Relaxed point defects in AuO4Sc2Li2Cl (R-3m)

Each is one defect in a periodic cell, named by the atoms that it adds and removes. Nearby atoms may have rearranged, and its site needn't be the most stable one. Unless it was free, the lattice is the bulk crystal's, which may come from another functional.

Cl in place of one Au atom (Au8Cl10Li18O36Sc18, charge -2), relaxed in r2SCAN:
90
Lattice="-4.8143 -8.3387 0 4.8143 -8.3387 0 1.6048 -4.6326 14.0552" pbc="T T T"
Au 2.928 -11.385 0.036
Au -3.022 -11.29 0.033
O -1.587 -13.94 2.049
O -1.608 -8.381 2.034
O 1.62 -8.363 2.036
O 0.016 -5.581 2.042
O 1.589 -13.928 2.057
O -3.185 -11.164 2.106
O 0.017 -11.151 2.058
O 3.181 -11.191 2.127
O 0.024 -16.67 2.318
Sc 3.242 -9.286 3.031
Sc -1.606 -6.517 3.026
Sc 0.008 -14.869 3.093
Sc -1.592 -12.074 3.064
Sc 1.603 -12.076 3.115
Sc -3.223 -9.277 3.085
Sc 0.012 -9.295 3.05
Sc 1.617 -6.52 3.065
Sc 0 -3.732 3.069
O 0 -7.439 4.147
O 1.692 -15.735 4.214
O -0.013 -12.98 4.195
O 3.226 -13.041 4.184
O 4.809 -10.279 4.215
O -1.563 -10.222 4.177
O 1.588 -10.199 4.182
O 3.152 -7.422 4.219
O 1.614 -4.675 4.18
Li -0.075 -16.677 5.509
Li 1.665 -13.966 5.48
Li -1.623 -13.89 5.478
Li -3.232 -11.154 5.484
Li -0.041 -11.088 5.485
Li 3.254 -11.078 5.503
Li 1.622 -8.359 5.462
Li -1.58 -8.297 5.454
Li -0.032 -5.56 5.472
Cl -3.219 -9.241 6.922
Cl -0.005 -14.821 7.013
Cl 1.604 -12.049 6.966
Cl -0.002 -9.246 7.041
Cl 1.597 -6.486 6.999
Cl -1.615 -12.036 7.057
Cl 4.811 -12.044 7.059
Cl 3.196 -9.251 7.066
Cl -1.595 -6.489 7.06
Li -1.706 -10.086 8.534
Li 4.892 -10.112 8.547
Li 1.593 -15.777 8.57
Li 0.041 -12.987 8.556
Li 3.162 -12.97 8.564
Li 1.585 -10.258 8.565
Li 1.594 -4.74 8.584
Li 0.072 -7.323 8.651
Li 3.142 -7.308 8.656
O -1.567 -13.906 9.848
O 0.053 -11.061 9.83
O 3.143 -11.059 9.842
O -3.23 -10.93 9.751
O -1.649 -8.304 9.847
O 0.002 -16.634 9.859
O 1.588 -13.841 9.863
O 1.592 -8.247 9.927
O -0.051 -5.563 9.862
Sc -1.615 -11.985 10.857
Sc 4.809 -11.983 10.884
Sc -0.008 -9.215 10.941
Sc 3.187 -9.209 10.946
Sc 1.592 -17.566 10.999
Sc -0.021 -14.775 10.97
Sc 3.198 -14.781 10.96
Sc 1.593 -11.995 11.002
Sc 1.577 -6.378 11.286
O 1.606 -4.418 11.644
O 1.59 -15.699 11.99
O -0.034 -12.912 11.974
O 3.215 -12.914 11.969
O -1.61 -10.176 11.959
O 4.787 -10.165 11.977
O 1.589 -10.138 11.994
O -0.115 -7.439 11.979
O 3.273 -7.422 12.004
Cl 1.49 -5.665 13.898
Au 1.6 -15.73 14.049
Au -0.004 -12.954 14.03
Au 3.219 -12.927 14.028
Au -1.642 -10.244 14.032
Au 1.603 -10.164 14.044
Au 4.822 -10.217 14.037

Cl in place of one Au atom (Au8Cl10Li18O36Sc18, charge -4), relaxed in r2SCAN:
90
Lattice="-4.8143 -8.3387 0 4.8143 -8.3387 0 1.6048 -4.6326 14.0552" pbc="T T T"
Au -3.089 -11.129 0.017
Au 0.003 -11.098 -0.001
O 1.612 -8.289 2.041
O -1.585 -13.868 2.07
O -3.178 -11.096 2.085
O 0.043 -11.087 2.104
O -1.566 -8.296 2.079
O 0.046 -5.53 2.084
O 0.067 -16.613 2.207
O 1.648 -13.821 2.45
O 3.202 -11.161 2.422
Sc 3.275 -9.242 2.959
Sc 0.039 -14.811 3.086
Sc -1.57 -12.011 3.075
Sc -3.199 -9.212 3.067
Sc 0.036 -9.235 3.089
Sc 1.642 -6.461 3.098
Sc -1.58 -6.439 3.129
Sc 0.012 -3.684 3.139
Sc 1.621 -12.01 3.25
O -1.571 -10.162 4.214
O 0.054 -7.391 4.212
O 3.199 -7.386 4.201
O 1.668 -4.616 4.214
O 1.688 -15.779 4.29
O -0.096 -12.892 4.289
O 4.91 -10.162 4.254
O 1.567 -10.067 4.257
O 3.349 -13.01 4.354
Li 0.035 -16.68 5.435
Li 1.651 -8.342 5.418
Li 1.698 -13.957 5.524
Li -1.574 -13.796 5.454
Li -0.069 -11.062 5.489
Li -3.175 -11.045 5.453
Li 3.32 -11.029 5.49
Li -1.614 -8.317 5.469
Li 0.001 -5.532 5.486
Cl 1.601 -17.565 6.999
Cl 0.015 -14.788 7.014
Cl 1.64 -12.009 6.95
Cl 3.238 -9.223 7.02
Cl 1.632 -6.449 7.005
Cl 0.032 -3.669 7.01
Cl -1.6 -12.005 7.081
Cl 0.018 -9.223 7.052
Cl -1.573 -6.455 7.058
Li -1.671 -10.097 8.521
Li 1.613 -15.733 8.557
Li 0.089 -12.907 8.577
Li 3.264 -12.893 8.576
Li 1.665 -10.2 8.562
Li 4.832 -10.207 8.582
Li 3.186 -7.367 8.627
Li 0.046 -7.321 8.558
Li 1.539 -4.611 8.599
O -1.714 -8.261 9.692
O -0.022 -16.624 9.836
O -1.587 -13.917 9.839
O 1.58 -13.843 9.823
O 0.111 -11.154 9.751
O -3.296 -11.066 9.757
O 3.21 -11.08 9.83
O 1.709 -8.329 9.781
O -0.027 -5.458 9.784
Sc 0.016 -9.239 10.831
Sc 1.625 -17.565 10.915
Sc 3.214 -14.809 10.89
Sc -1.623 -12.012 10.914
Sc 3.21 -9.225 10.944
Sc -0.007 -14.782 10.959
Sc 1.607 -12.008 10.964
Sc 4.847 -12.018 10.984
Sc 1.583 -6.415 11.086
O -1.576 -10.142 11.601
O -0.045 -7.436 11.623
O 1.629 -4.545 11.832
O 1.603 -15.706 11.949
O 1.609 -10.15 11.95
O -0.003 -12.931 11.959
O 3.2 -12.945 11.954
O 4.813 -10.144 11.969
O 3.234 -7.39 11.997
Au 0.014 -18.509 14.045
Cl 5.395 -14.722 14.05
Au -0.004 -12.888 14.048
Au 3.149 -12.863 14.022
Au 1.658 -10.16 14.046
Au 2.737 -19.242 14.053
Au -0.702 -8.652 14.052

Cl in place of one Au atom (Au8Cl10Li18O36Sc18, charge -1, atomic moments summing to 0.9 μB), relaxed in r2SCAN:
90
Lattice="-4.8143 -8.3387 0 4.8143 -8.3387 0 1.6048 -4.6326 14.0552" pbc="T T T"
Au 3.004 -11.433 0.008
Au -3.042 -11.208 0.026
Au 0.005 -11.103 0.001
O -1.583 -13.927 2.042
O 1.606 -13.901 2.036
O -1.604 -8.366 2.033
O 1.615 -8.347 2.031
O 0.025 -5.576 2.03
O 3.173 -11.218 2.073
O -3.181 -11.137 2.079
O 0.031 -11.148 2.052
O 0.055 -16.655 2.274
Sc 0.019 -9.286 3.046
Sc 3.258 -9.269 2.999
Sc -1.593 -6.507 3.034
Sc 0.016 -14.86 3.078
Sc -1.587 -12.061 3.057
Sc 1.604 -12.068 3.148
Sc -3.213 -9.261 3.092
Sc 1.623 -6.511 3.067
Sc 0.014 -3.732 3.063
O 0.004 -7.431 4.144
O 1.691 -15.716 4.207
O -0.012 -12.98 4.189
O 3.239 -13.021 4.176
O 4.8 -10.271 4.18
O -1.555 -10.218 4.17
O 1.612 -10.189 4.161
O 3.175 -7.426 4.192
O 1.617 -4.654 4.164
Li -0.082 -16.655 5.514
Li 1.65 -13.983 5.495
Li -1.594 -13.88 5.481
Li -3.225 -11.159 5.488
Li -0.054 -11.073 5.497
Li 3.27 -11.07 5.495
Li 1.628 -8.365 5.462
Li -1.57 -8.294 5.47
Li -0.033 -5.55 5.483
Cl 1.607 -12.048 6.95
Cl -3.222 -9.245 6.924
Cl -0.006 -14.819 7.033
Cl 1.603 -6.483 6.984
Cl 3.221 -14.823 7.07
Cl -1.611 -12.037 7.055
Cl 4.815 -12.044 7.062
Cl 3.2 -9.252 7.067
Cl 0.001 -9.247 7.05
Li 0.048 -12.962 8.549
Li 1.603 -10.279 8.54
Li -1.707 -10.118 8.523
Li 1.593 -15.783 8.561
Li 3.159 -12.95 8.553
Li 4.877 -10.138 8.555
Li 0.067 -7.334 8.613
Li 3.145 -7.328 8.63
Li 1.608 -4.72 8.56
O 0.047 -11.087 9.834
O -3.224 -10.968 9.796
O 0.002 -16.641 9.885
O -1.592 -13.914 9.869
O 1.591 -13.853 9.877
O 3.164 -11.071 9.862
O -1.649 -8.314 9.852
O 1.597 -8.253 9.922
O -0.022 -5.579 9.897
Sc -1.617 -12.005 10.894
Sc 4.827 -11.999 10.935
Sc -0.005 -9.242 10.9
Sc 1.593 -17.571 11.003
Sc -0.021 -14.784 10.979
Sc 3.187 -14.793 10.959
Sc 1.601 -12.005 11.006
Sc 3.191 -9.22 10.96
Sc 1.574 -6.393 11.192
O 1.629 -4.456 11.744
O 1.593 -15.705 12.006
O -0.029 -12.922 11.988
O 3.206 -12.93 11.975
O -1.596 -10.169 11.985
O 4.793 -10.166 11.997
O 1.587 -10.144 11.993
O -0.115 -7.49 11.991
O 3.243 -7.403 12.022
Cl 1.105 -5.726 13.943
Au -0.014 -12.953 14.037
Au 3.134 -12.888 14.03
Au -1.591 -10.161 14.037
Au 1.624 -10.173 14.038
Au 4.823 -10.208 14.045

Li in place of one O atom (Au9Cl9Li19O35Sc18, charge +1), relaxed in r2SCAN:
90
Lattice="-4.8143 -8.3387 0 4.8143 -8.3387 0 1.6048 -4.6326 14.0552" pbc="T T T"
Au -3.22 -5.585 0.004
Au 0.012 -5.531 0.002
Au -0.017 -16.332 0.849
Li 0.002 -2.027 1.036
O -1.609 -13.808 2.036
O 1.616 -13.798 2.047
O -3.262 -11.057 1.987
O 3.253 -11.079 2.003
O 0.008 -11.035 2.032
O -1.575 -8.278 2.037
O 1.572 -8.271 2.037
O 0.008 -5.462 2.059
Sc -1.614 -11.966 2.991
Sc 1.612 -11.969 3.037
Sc -1.6 -6.421 3.016
Sc 1.606 -6.42 3.033
Sc 0.002 -14.661 3.112
Sc -3.144 -9.195 3.084
Sc 0.001 -9.184 3.06
Sc 3.147 -9.198 3.062
Sc -0.001 -3.68 3.199
O 4.812 -10.05 4.042
O 1.569 -15.701 4.075
O -0.007 -12.862 4.139
O -1.623 -10.133 4.127
O 1.63 -10.125 4.133
O 3.256 -7.37 4.069
O 3.189 -12.916 4.164
O -0.003 -7.339 4.152
O 1.638 -4.564 4.151
Li -0.016 -16.656 5.468
Li -1.639 -13.811 5.539
Li -0.019 -11.152 5.531
Li 1.66 -13.848 5.555
Li -3.107 -11.124 5.558
Li 3.119 -11.095 5.574
Li -1.568 -8.308 5.555
Li 1.576 -8.338 5.552
Li -0.025 -5.628 5.551
Cl 0.002 -3.698 6.946
Cl -0.002 -14.811 6.966
Cl 1.595 -12.04 7.042
Cl -3.214 -9.26 6.969
Cl -0.003 -9.273 7.012
Cl 3.216 -9.252 7.011
Cl 1.61 -6.481 7.003
Cl 3.207 -14.824 7.056
Cl -1.601 -12.041 7.068
Li 1.571 -15.799 8.54
Li 0 -12.977 8.605
Li 3.234 -12.934 8.588
Li -1.634 -10.199 8.596
Li 1.61 -10.201 8.576
Li 4.836 -10.229 8.568
Li 0.045 -7.418 8.585
Li 3.197 -7.397 8.57
Li 1.583 -4.648 8.597
O 0.016 -16.729 9.867
O -1.6 -13.957 9.891
O 1.596 -13.929 9.882
O -3.214 -11.155 9.891
O 0.006 -11.17 9.904
O 3.205 -11.172 9.885
O -1.62 -8.404 9.876
O 1.599 -8.394 9.884
O 0.001 -5.61 9.884
Sc 3.2 -14.869 10.939
Sc 3.206 -9.328 10.943
Sc 1.603 -17.655 10.982
Sc 0.006 -14.867 10.959
Sc -1.641 -12.118 11.042
Sc 1.603 -12.085 10.999
Sc -0.001 -9.331 10.964
Sc 1.603 -6.5 11.044
Sc 4.849 -12.118 11.05
O 1.606 -15.793 11.996
O 0.001 -13.031 12.015
O 3.208 -13.037 12.009
O -1.613 -10.244 12.021
O 1.61 -10.229 12.014
O 4.811 -10.238 12.011
O -0.043 -7.478 11.975
O 3.243 -7.487 11.971
O 1.604 -4.692 11.995
Au -1.359 -15.884 13.977
Au 4.553 -15.889 13.988
Au 1.606 -15.718 14.034
Au -0.001 -12.962 14.046
Au 3.229 -12.97 14.043
Au 4.833 -10.223 14.041

Li in place of one O atom (Au9Cl9Li19O35Sc18, charge +3), loosely relaxed in r2SCAN:
90
Lattice="-4.8143 -8.3387 0 4.8143 -8.3387 0 1.6048 -4.6326 14.0552" pbc="T T T"
Au -1.703 -8.301 0.019
Au 0.02 -5.553 0.009
Au -3.106 -5.501 0.002
Au 0.084 -16.04 0.054
Au 1.768 -8.382 0.06
Li -0.08 -1.671 1.123
O 1.695 -13.773 2.029
O -1.617 -13.744 2.016
O -0.019 -11.04 2.004
O -3.25 -10.939 1.995
O 3.26 -10.899 2.054
O 1.74 -8.316 2.103
O -1.613 -8.234 2.054
O 0.013 -5.473 2.052
Sc 0.027 -14.606 3.012
Sc 1.631 -11.927 2.987
Sc 0.034 -9.17 2.953
Sc 1.638 -6.406 3.027
Sc -1.606 -11.943 3.056
Sc -1.57 -6.391 3.116
Sc 0.017 -3.636 3.097
Sc -3.042 -9.203 3.229
Sc 3.073 -9.224 3.529
O 4.885 -10.025 4.019
O 3.331 -7.253 4.044
O 1.525 -15.661 4.053
O 0.026 -12.894 4.084
O 3.224 -12.837 4.15
O 0.061 -7.355 4.135
O 1.611 -4.528 4.133
O 1.444 -10.186 4.174
O -1.548 -10.099 4.171
Li 0.144 -16.485 5.499
Li 0.06 -11.03 5.521
Li -1.578 -13.928 5.557
Li 1.516 -13.839 5.57
Li -3.202 -11.207 5.627
Li 0.068 -5.517 5.57
Li 3.165 -11.435 5.673
Li -1.51 -8.441 5.669
Li 1.253 -8.217 5.655
Cl 3.174 -9.263 6.543
Cl -1.612 -6.484 6.922
Cl 1.579 -17.615 6.982
Cl -1.576 -12.052 6.99
Cl -0.005 -14.833 7.096
Cl 1.574 -12.057 7.108
Cl 4.816 -12.048 7.109
Cl 1.613 -6.475 7.052
Cl -0.009 -9.289 7.189
Li 1.661 -15.79 8.559
Li -0.023 -12.968 8.611
Li 3.171 -13.029 8.618
Li 1.625 -10.254 8.631
Li -1.69 -10.246 8.576
Li 4.811 -10.165 8.571
Li 3.18 -7.472 8.567
Li -0.046 -7.35 8.594
Li 1.666 -4.647 8.585
O -0.018 -16.75 9.877
O -1.61 -13.935 9.897
O 1.618 -13.929 9.935
O 0.01 -11.185 9.939
O 3.188 -11.162 9.92
O -3.201 -11.149 9.899
O -1.635 -8.368 9.904
O 1.623 -8.396 9.899
O -0.03 -5.626 9.91
Sc -0.012 -14.87 10.948
Sc -0.005 -9.318 10.948
Sc 1.594 -17.648 10.981
Sc 3.196 -14.868 11.022
Sc -1.619 -12.102 11.009
Sc 4.821 -12.107 10.977
Sc 3.199 -9.321 10.995
Sc 1.596 -6.523 11.011
Sc 1.598 -12.095 11.051
O 1.57 -15.801 12.013
O -0.026 -13.037 12.05
O -1.603 -10.224 12.033
O 1.592 -10.229 12.045
O 4.81 -10.248 12.032
O -0.025 -7.49 12.019
O 3.223 -7.466 11.999
O 1.593 -4.697 11.993
O 3.238 -13.015 12.084
Au -1.478 -15.796 14.005
Au 4.595 -15.812 14.035
Au 1.561 -15.732 14.029
Au 4.782 -10.166 14.05

Li in place of one O atom (Au9Cl9Li19O35Sc18, charge -1), loosely relaxed in r2SCAN:
90
Lattice="-4.8143 -8.3387 0 4.8143 -8.3387 0 1.6048 -4.6326 14.0552" pbc="T T T"
Au 1.591 -13.912 0.017
Au -1.676 -8.396 0.026
Au 0.059 -5.455 0.022
Li 0.576 -2.054 0.724
Au -0.093 -16.398 0.93
O -1.64 -13.932 2.059
O 1.559 -13.79 2.066
O 3.192 -11.101 2.062
O 0.075 -10.984 2.056
O -1.664 -8.31 2.085
O 1.513 -8.258 2.062
O -0.026 -5.442 2.093
O -3.45 -10.929 2.296
Sc -1.715 -11.93 2.647
Sc 3.113 -9.22 3.037
Sc -1.648 -6.416 2.993
Sc 1.563 -11.972 3.112
Sc -0.049 -9.189 3.102
Sc 1.56 -6.41 3.09
Sc -0.048 -14.656 3.177
Sc -3.21 -9.202 3.26
Sc -0.048 -3.641 3.251
O -0.077 -12.855 4.123
O 3.202 -7.394 4.133
O 1.55 -15.633 4.153
O 3.126 -12.955 4.214
O -1.617 -10.136 4.173
O 1.603 -10.1 4.187
O 4.65 -10.003 4.222
O -0.069 -7.329 4.185
O 1.607 -4.589 4.167
Li -1.686 -13.716 5.443
Li -0.139 -11.163 5.427
Li -0.164 -16.687 5.495
Li 1.71 -13.88 5.521
Li -3.044 -11.194 5.503
Li 1.628 -8.361 5.532
Li -0.079 -5.629 5.52
Li 3.129 -10.96 5.556
Li -1.544 -8.247 5.55
Cl -0.013 -14.795 6.937
Cl -3.22 -9.256 6.935
Cl -0.007 -3.685 6.934
Cl 1.581 -12.026 7
Cl -0.009 -9.279 6.983
Cl 1.596 -6.471 6.982
Cl 3.2 -14.821 7.11
Cl -1.599 -12.035 7.09
Cl 3.193 -9.237 7.138
Li 1.516 -15.798 8.545
Li 3.231 -7.303 8.547
Li 0.017 -13.016 8.621
Li 3.214 -12.898 8.578
Li -1.628 -10.164 8.602
Li 1.547 -10.216 8.615
Li 4.881 -10.226 8.575
Li 0.049 -7.493 8.582
Li 1.575 -4.624 8.563
O -1.557 -13.915 9.821
O -3.191 -11.143 9.848
O 1.542 -8.427 9.839
O -0.008 -5.597 9.83
O 0.071 -16.732 9.853
O 1.593 -13.916 9.871
O 0.027 -11.158 9.909
O 3.198 -11.189 9.866
O -1.577 -8.419 9.867
Sc 3.223 -14.864 10.91
Sc 3.212 -9.299 10.931
Sc 1.624 -17.654 10.987
Sc -0.005 -14.88 11.007
Sc -1.627 -12.119 11.009
Sc 1.614 -12.086 11.004
Sc 4.857 -12.124 11.012
Sc 0.018 -9.319 11.009
Sc 1.617 -6.503 10.975
O 3.175 -7.457 11.78
O 1.679 -15.785 11.949
O 1.618 -4.696 11.932
O -0.002 -13.026 12.027
O 3.221 -13.037 11.996
O -1.601 -10.254 12.025
O 4.839 -10.279 11.955
O 1.642 -10.226 12.014
O -0.006 -7.446 12.003
Au -0.814 -16.252 13.948
Au 1.8 -15.644 14.02
Au 4.872 -10.439 14.02
Au 4.717 -15.802 14.051
Au 3.194 -12.966 14.051

Li in place of one O atom (Au9Cl9Li19O35Sc18, charge -3), loosely relaxed in r2SCAN:
90
Lattice="-4.8143 -8.3387 0 4.8143 -8.3387 0 1.6048 -4.6326 14.0552" pbc="T T T"
Au -1.679 -8.388 0.014
Au 1.709 -8.424 0.007
Au -0.033 -16.429 0.967
Li -0.012 -2.321 1.098
O -1.611 -13.901 2.043
O -0.001 -10.981 2.021
O 1.61 -13.882 2.068
O -1.605 -8.272 2.085
O 1.593 -8.275 2.095
O -3.428 -10.983 2.397
O 3.408 -11.005 2.427
O -0.001 -5.442 2.363
Sc -1.702 -11.951 2.804
Sc 1.677 -11.949 2.866
Sc -0.007 -9.182 3.093
Sc -1.596 -6.403 3.085
Sc 1.592 -6.403 3.083
Sc -0.004 -14.639 3.179
Sc -3.185 -9.19 3.217
Sc 3.173 -9.197 3.214
Sc 0 -3.686 3.483
O -0.004 -12.827 4.082
O 1.561 -15.649 4.198
O -1.581 -10.108 4.2
O 1.564 -10.118 4.211
O 3.25 -7.316 4.197
O 1.766 -4.61 4.25
O 3.055 -12.959 4.275
O -0.006 -7.401 4.273
O 4.814 -9.884 4.35
Li -0.009 -11.176 5.334
Li -1.676 -13.792 5.45
Li -0.003 -16.642 5.514
Li 1.681 -13.81 5.474
Li 2.971 -11.065 5.54
Li -2.977 -11.04 5.519
Li -1.543 -8.321 5.532
Li 1.532 -8.321 5.536
Li -0.024 -5.771 5.602
Cl 0.005 -3.697 6.789
Cl 0 -14.799 6.966
Cl -1.583 -12.04 7.032
Cl -3.197 -9.262 7.04
Cl -0.007 -9.303 6.998
Cl 3.204 -9.262 7.028
Cl 3.195 -14.84 7.073
Cl 1.581 -12.053 7.068
Cl 1.618 -6.488 7.053
Li 1.569 -4.564 8.544
Li 1.558 -15.789 8.59
Li -0.041 -12.999 8.619
Li 3.291 -12.935 8.581
Li -1.598 -10.22 8.63
Li 1.591 -10.181 8.589
Li 4.824 -10.244 8.585
Li 0.019 -7.52 8.568
Li 3.252 -7.442 8.554
O 1.598 -8.461 9.72
O -0.042 -5.518 9.731
O 0.06 -16.749 9.803
O 1.591 -13.955 9.818
O -1.535 -13.885 9.759
O -3.209 -11.15 9.811
O -0.025 -11.191 9.829
O 3.253 -11.203 9.788
O -1.644 -8.432 9.817
Sc 1.614 -17.661 10.944
Sc 3.236 -14.876 10.901
Sc 1.612 -12.094 10.93
Sc 3.184 -9.317 10.926
Sc 1.614 -6.497 10.861
Sc -0.016 -14.878 10.951
Sc -1.625 -12.123 10.988
Sc 4.846 -12.125 10.992
Sc 0.044 -9.315 10.989
O 0.035 -7.41 11.678
O 3.172 -7.44 11.688
O 1.632 -10.305 11.815
O 1.61 -4.707 11.869
O 1.617 -15.791 11.951
O 0.003 -13.029 11.999
O 3.215 -13.042 11.981
O -1.619 -10.277 11.977
O 4.827 -10.267 11.951
Au -0.986 -16.097 14.009
Au 4.175 -16.056 14.023
Au 1.613 -15.626 14.006
Au 4.84 -10.357 14.012
Au 1.563 -9.183 13.962
Au -1.603 -10.348 14.053

Li in place of one O atom (Au9Cl9Li19O35Sc18, charge -2, atomic moments summing to 0.8 μB), relaxed in r2SCAN:
90
Lattice="-4.8143 -8.3387 0 4.8143 -8.3387 0 1.6048 -4.6326 14.0552" pbc="T T T"
Au 1.697 -8.418 0.004
Au -3.21 -5.689 0.004
Au -0.01 -16.418 0.945
Li -0.1 -2.317 1.04
O -1.584 -13.859 2.048
O -0.05 -11.002 2.02
O 1.62 -13.865 2.071
O -1.569 -8.26 2.056
O 1.612 -8.284 2.079
O -3.349 -11.029 2.241
O 0.031 -5.446 2.314
O 3.407 -11.007 2.389
Sc 1.673 -11.942 2.878
Sc -1.656 -11.966 2.956
Sc -3.156 -9.206 3.132
Sc 0.006 -9.185 3.081
Sc -1.574 -6.399 3.073
Sc 1.614 -6.41 3.061
Sc 0.021 -14.648 3.176
Sc 3.188 -9.202 3.204
Sc 0.021 -3.682 3.414
O 0.021 -12.833 4.112
O 1.587 -15.683 4.157
O -1.59 -10.116 4.182
O 1.576 -10.127 4.187
O 0.013 -7.396 4.241
O 3.27 -7.326 4.168
O 3.097 -12.948 4.255
O 4.882 -9.928 4.28
O 1.758 -4.605 4.254
Li 0.025 -11.172 5.4
Li 0.053 -16.675 5.498
Li -1.678 -13.821 5.492
Li 1.7 -13.8 5.489
Li 2.999 -11.116 5.548
Li -3.025 -11.019 5.542
Li -1.569 -8.318 5.521
Li 1.536 -8.322 5.537
Li -0.007 -5.743 5.593
Cl 0.011 -3.696 6.825
Cl 0.009 -14.805 6.95
Cl -1.584 -12.037 7.035
Cl -0.005 -9.294 6.995
Cl 3.214 -9.266 6.991
Cl 3.206 -14.835 7.063
Cl 1.59 -12.05 7.084
Cl -3.19 -9.257 7.055
Cl 1.621 -6.491 7.056
Li 3.251 -7.447 8.545
Li 1.566 -15.777 8.579
Li -0.038 -12.999 8.609
Li 3.31 -12.93 8.584
Li -1.58 -10.214 8.637
Li 1.592 -10.163 8.587
Li 4.824 -10.249 8.58
Li 0.024 -7.509 8.578
Li 1.566 -4.574 8.555
O 0.048 -16.738 9.809
O -1.539 -13.896 9.78
O 1.595 -13.948 9.828
O 3.265 -11.191 9.808
O -3.207 -11.147 9.832
O -1.636 -8.42 9.84
O 1.618 -8.442 9.756
O -0.033 -5.519 9.759
O -0.013 -11.174 9.851
Sc 1.616 -17.654 10.942
Sc -0.009 -14.862 10.93
Sc 3.233 -14.873 10.915
Sc 1.619 -12.083 10.936
Sc 3.2 -9.321 10.925
Sc 1.612 -6.489 10.893
Sc -1.625 -12.114 10.996
Sc 4.857 -12.122 11.011
Sc 0.053 -9.309 11.022
O 0.033 -7.397 11.713
O 1.665 -10.295 11.846
O 3.192 -7.435 11.771
O 1.619 -4.702 11.899
O 1.577 -15.789 11.965
O 0.011 -13.022 12.001
O 3.218 -13.038 11.997
O -1.624 -10.268 11.988
O 4.84 -10.257 11.983
Au -1.241 -16.229 13.938
Au 4.046 -15.943 14.017
Au 1.443 -15.651 14.012
Au 4.893 -10.332 14.036
Au 1.229 -9.323 13.98
Au -0.021 -12.963 14.052

Li in place of one O atom (Au9Cl9Li19O35Sc18, charge -4, atomic moments summing to 0.8 μB), loosely relaxed in r2SCAN:
90
Lattice="-4.8143 -8.3387 0 4.8143 -8.3387 0 1.6048 -4.6326 14.0552" pbc="T T T"
Au -1.695 -8.439 0.024
Au -3.262 -5.694 0.027
Au 2.575 -9.023 0.051
Au 0.1 -16.33 0.813
Li 0.019 -2.301 1.04
O -1.66 -13.859 2.062
O 1.606 -13.805 2.082
O -1.623 -8.27 2.108
O 0.015 -11.003 2.257
O 1.519 -8.204 2.307
O -3.423 -10.967 2.359
O 3.341 -11.049 2.423
O -0.021 -5.423 2.397
Sc -1.699 -11.92 2.87
Sc 1.635 -11.942 3.045
Sc -0.029 -14.63 3.142
Sc -0.018 -9.167 3.14
Sc -1.604 -6.39 3.116
Sc 3.091 -9.192 3.164
Sc 1.564 -6.389 3.154
Sc -3.191 -9.192 3.255
Sc -0.019 -3.659 3.468
O 1.517 -15.633 4.177
O -0.019 -12.897 4.19
O 3.294 -7.308 4.185
O 3.056 -12.968 4.342
O -1.646 -10.087 4.273
O 1.588 -10.106 4.309
O 4.777 -9.872 4.303
O 1.753 -4.545 4.287
O -0.11 -7.362 4.353
Li -0.068 -16.604 5.446
Li -1.627 -13.768 5.44
Li -0.041 -11.164 5.417
Li 1.603 -13.835 5.479
Li -2.986 -11.088 5.531
Li 2.975 -11.04 5.564
Li 1.502 -8.369 5.567
Li -1.549 -8.316 5.56
Li -0.133 -5.749 5.617
Cl -0.02 -3.688 6.808
Cl 1.575 -17.605 6.998
Cl -0.034 -14.813 6.979
Cl -0.031 -9.309 7.024
Cl 3.188 -9.25 7.012
Cl 1.592 -6.486 6.992
Cl 3.147 -14.844 7.107
Cl 1.558 -12.05 7.061
Cl -1.605 -12.05 7.054
Li 1.507 -15.823 8.571
Li -0.052 -13.017 8.632
Li 3.267 -12.915 8.561
Li -1.653 -10.225 8.622
Li 1.634 -10.186 8.597
Li 4.769 -10.221 8.605
Li 0.01 -7.499 8.562
Li 3.208 -7.478 8.572
Li 1.529 -4.596 8.554
O -1.579 -13.888 9.735
O 1.517 -13.933 9.746
O 3.219 -11.155 9.746
O -1.666 -8.493 9.743
O 1.602 -8.457 9.695
O -0.021 -5.518 9.66
O -0.007 -16.777 9.765
O -3.232 -11.155 9.785
O -0.081 -11.199 9.801
Sc 3.188 -14.852 10.842
Sc 1.596 -6.5 10.844
Sc 1.581 -17.656 10.908
Sc -0.022 -14.89 10.926
Sc 1.596 -12.104 10.916
Sc -0.006 -9.332 10.918
Sc -1.658 -12.129 10.953
Sc 4.791 -12.141 10.96
Sc 3.144 -9.312 10.952
O -0.006 -7.431 11.59
O 3.161 -7.423 11.704
O 1.609 -15.811 11.77
O 3.17 -13.037 11.802
O 1.558 -10.3 11.793
O 1.583 -4.707 11.844
O -0.034 -13.032 11.996
O -1.662 -10.284 12.001
O 4.796 -10.281 11.954
Au 4.428 -16.337 13.928
Au 2.067 -9.195 13.949
Au -0.629 -15.922 14.024
Au 1.946 -15.231 14.003
Au 4.768 -10.331 14.02
